Relaxed surfaces of Cs5Y6Se12Li (P321)

Miller indices refer to the conventional cell with roughly a = 7.3 Å, c = 33.1 Å. A slab's termination, or an adsorbate's site, needn't be the most stable one. Unless it was free, the lattice is the bulk crystal's, which may come from another functional.

A (11-21) slab (50 Cs, 10 Li, 120 Se and 60 Y atoms), relaxed in r2SCAN+rVV10 with the first 66 atoms held:
240
Lattice="12.5678 0 0 6.2839 33.4365 0 0 0 36.8876" pbc="T T F"
Cs 8.378 23.453 16.071
Cs 12.572 23.454 16.065
Cs 16.754 23.454 16.065
Se 4.189 4.118 16.389
Se 8.379 4.12 16.39
Se 12.568 4.12 16.39
Se 8.379 29.148 16.688
Se 12.568 29.148 16.688
Se 16.757 29.148 16.688
Y 6.265 19.183 16.806
Y 10.492 19.183 16.806
Y 14.662 19.179 16.839
Se 4.189 9.288 16.954
Se 8.379 9.283 16.953
Se 12.568 9.285 16.953
Se 2.095 0.877 17.252
Se 6.284 0.877 17.252
Se 10.473 0.877 17.252
Li 4.189 13.336 17.396
Cs 12.568 14.947 17.571
Li 8.379 16.558 17.747
Y 6.284 27.461 17.721
Y 10.473 27.461 17.721
Y 14.662 27.461 17.721
Cs 2.098 6.572 17.871
Cs 6.28 6.571 17.872
Cs 10.474 6.571 17.878
Se 4.189 20.61 18.19
Se 8.379 20.605 18.189
Se 12.568 20.608 18.189
Se 6.241 12.283 18.456
Se 14.719 12.281 18.48
Y 4.189 2.301 18.624
Y 8.378 2.301 18.624
Y 12.568 2.301 18.624
Se 10.459 12.273 18.554
Se 8.379 25.775 18.753
Se 12.568 25.774 18.753
Se 16.757 25.773 18.753
Se 6.327 17.357 19.01
Se 10.416 17.354 19.034
Se 14.676 17.346 19.108
Cs 8.379 31.468 19.375
Cs 12.568 31.468 19.375
Cs 16.757 31.468 19.375
Y 4.189 10.578 19.549
Y 8.36 10.582 19.517
Y 12.586 10.582 19.517
Cs 6.288 23.06 19.672
Cs 10.47 23.06 19.671
Cs 14.662 23.059 19.678
Se 2.095 3.727 19.996
Se 6.284 3.726 19.996
Se 10.473 3.725 19.996
Se 6.284 28.754 20.295
Se 10.473 28.754 20.295
Se 14.662 28.754 20.295
Y 4.208 18.789 20.413
Y 8.379 18.786 20.445
Y 12.549 18.789 20.413
Se 2.095 8.89 20.56
Se 6.284 8.892 20.56
Se 10.473 8.895 20.56
Se 4.189 0.483 20.859
Se 8.379 0.483 20.859
Se 12.568 0.483 20.859
Se 12.648 18.708 8.206
Cs 6.286 32.695 8.293
Cs 10.474 32.693 8.294
Cs 14.661 32.695 8.293
Se 8.359 18.363 8.45
Se 8.383 30.011 9.443
Se 12.567 30.011 9.443
Se 16.759 30.017 9.442
Y 10.515 19.582 9.741
Y 6.612 19.809 9.898
Y 14.351 19.765 9.95
Se 2.095 1.607 9.999
Se 6.282 1.607 9.999
Se 10.473 1.606 9.998
Cs 12.55 15.532 9.975
Li 4.217 13.741 10.223
Se 4.191 21.078 10.54
Li 8.392 17.056 10.633
Y 6.285 28.564 10.659
Y 10.475 28.554 10.66
Y 14.665 28.564 10.659
Se 8.531 21.325 10.995
Se 12.45 21.313 11.05
Se 14.724 12.874 11.109
Se 6.221 12.954 11.251
Se 8.372 26.738 11.435
Se 12.579 26.739 11.435
Se 16.76 26.743 11.428
Y 4.189 2.767 11.506
Y 8.377 2.763 11.505
Y 12.568 2.763 11.505
Se 10.452 13.218 11.548
Se 6.362 18.043 11.915
Se 10.444 17.937 11.962
Se 14.629 17.959 11.965
Cs 6.258 23.943 12.044
Cs 14.701 23.94 12.047
Cs 10.48 24.015 12.17
Cs 8.38 32.258 12.184
Cs 12.567 32.258 12.184
Cs 16.758 32.259 12.184
Y 8.365 11.643 12.536
Y 12.577 11.625 12.491
Y 4.173 11.535 12.584
Se 2.092 4.364 12.663
Se 6.285 4.363 12.663
Se 10.472 4.358 12.66
Y 4.191 19.547 13.201
Se 6.284 29.602 13.206
Se 10.474 29.598 13.204
Se 14.665 29.602 13.206
Se 2.064 9.782 13.334
Se 6.298 9.792 13.34
Se 10.47 9.831 13.285
Y 8.426 19.528 13.329
Y 12.518 19.523 13.306
Se 4.189 1.184 13.757
Se 8.378 1.183 13.758
Se 12.568 1.183 13.758
Cs 4.187 6.966 13.913
Cs 8.391 6.978 13.89
Cs 12.547 6.972 13.893
Li 10.488 13.897 13.948
Cs 6.271 15.304 14.014
Y 8.376 27.829 14.124
Y 12.572 27.83 14.124
Y 16.758 27.826 14.123
Li 14.644 16.82 14.226
Se 6.266 21.003 14.488
Se 14.678 21.001 14.492
Se 10.478 21.012 14.57
Y 2.094 2.716 15.037
Y 6.285 2.717 15.037
Y 10.473 2.716 15.037
Se 4.151 12.738 15.044
Se 12.544 12.747 14.98
Se 8.439 12.771 15.06
Se 6.284 26.136 15.096
Se 10.474 26.148 15.112
Se 14.664 26.138 15.096
Se 12.613 17.716 15.444
Se 4.129 17.751 15.39
Se 8.392 17.718 15.504
Cs 6.284 31.854 15.861
Cs 10.473 31.854 15.858
Cs 14.663 31.854 15.861
Y 2.071 10.937 15.953
Y 6.303 10.944 15.954
Y 10.476 10.954 15.973
Li 10.49 12.995 20.99
Cs 6.211 14.611 21.178
Y 8.376 27.1 21.336
Y 12.569 27.099 21.336
Y 16.755 27.093 21.338
Cs 4.19 6.182 21.387
Cs 8.383 6.195 21.398
Cs 12.563 6.191 21.392
Li 14.67 16.245 21.441
Se 10.469 20.178 21.734
Se 6.258 20.295 21.695
Se 14.679 20.311 21.669
Se 8.434 11.941 22.061
Se 12.544 11.941 22.051
Y 2.096 1.885 22.218
Y 6.285 1.884 22.218
Y 10.475 1.884 22.218
Se 4.18 11.903 22.169
Se 6.281 25.326 22.249
Se 10.473 25.345 22.238
Se 14.66 25.323 22.252
Se 8.238 17.042 22.711
Se 12.68 17.043 22.67
Se 4.118 17.071 22.72
Y 2.07 10.23 23.083
Y 6.325 10.236 23.095
Y 10.491 10.249 23.136
Cs 8.423 22.631 23.22
Cs 12.51 22.62 23.244
Cs 16.757 22.653 23.336
Cs 6.283 31.029 23.394
Cs 10.473 31.03 23.395
Cs 14.663 31.029 23.394
Se 4.193 3.429 23.487
Se 8.381 3.428 23.486
Se 12.57 3.429 23.486
Y 14.622 18.741 23.943
Se 4.2 8.46 24.003
Se 8.391 8.48 24.035
Se 12.582 8.464 24.029
Y 6.268 18.709 23.961
Se 8.375 28.197 23.999
Se 12.565 28.197 23.999
Se 16.753 28.194 23.993
Y 10.446 18.382 24.26
Li 8.789 15.468 24.544
Se 2.098 0.253 24.596
Se 6.287 0.252 24.596
Se 10.476 0.252 24.596
Li 4.217 12.408 24.687
Y 6.283 26.372 24.795
Y 10.469 26.367 24.792
Y 14.653 26.372 24.796
Cs 12.671 14.228 25.004
Cs 2.101 5.813 25.054
Cs 6.3 5.819 25.054
Cs 10.476 5.817 25.053
Se 12.603 19.922 25.407
Se 8.277 19.963 25.364
Se 4.164 19.816 25.458
Y 4.194 1.86 25.746
Y 8.383 1.86 25.745
Y 12.572 1.86 25.746
Se 2.177 11.364 25.734
Se 6.247 11.382 25.717
Se 10.512 11.353 25.75
Se 10.304 16.403 26.043
Se 8.374 24.905 25.981
Se 12.56 24.906 25.987
Se 16.751 24.945 26.028
Y 8.413 9.61 26.549
Y 4.223 9.494 26.557
Y 12.565 9.565 26.553
Cs 10.447 22.136 27.115
Se 2.1 3.031 27.245
Se 6.29 3.033 27.243
Se 10.478 3.032 27.242
Cs 6.264 22.206 27.154
Cs 14.648 22.206 27.156
Se 2.101 8.095 27.774
Se 6.332 8.103 27.774
Se 10.484 8.099 27.758
Cs 4.205 5.416 28.918
Cs 8.396 5.422 28.916
Cs 12.575 5.421 28.915
